Relaxed structures: I4/mmm In(101) on I41/amd ZrSiO4(100)

4 cells of In(101) on 1 of ZrSiO4(100), with [10-1] along [001]; the film is strained by +3.9% and −0.1% in the plane and −3.0% along its normal. The learned potential PET-MAD placed the film on the substrate, for up to three pairs of terminations. DFT then relaxed up to 6 Å on each side of the interface, with the rest of the substrate held and the rest of the film rigid, and the same atoms of each slab alone.

The strained slab of I4/mmm In(101) alone (In20), relaxed in r2SCAN+rVV10:
20
Lattice="5.9897 0 0 0 6.6055 0 0 0 24" pbc="T T F"
In 2.426 1.188 6.807
In 5.42 2.839 6.807
In 2.426 4.491 6.807
In 5.42 6.142 6.807
In 0.471 1.18 9.453
In 3.466 2.832 9.453
In 0.471 4.483 9.453
In 3.466 6.134 9.453
In 4.501 1.185 11.993
In 1.506 2.836 11.993
In 4.501 4.488 11.993
In 1.506 6.139 11.993
In 2.545 1.174 14.544
In 5.539 2.825 14.544
In 2.545 4.477 14.544
In 5.539 6.128 14.544
In 0.595 1.177 17.193
In 3.59 2.828 17.193
In 0.595 4.479 17.193
In 3.59 6.131 17.193
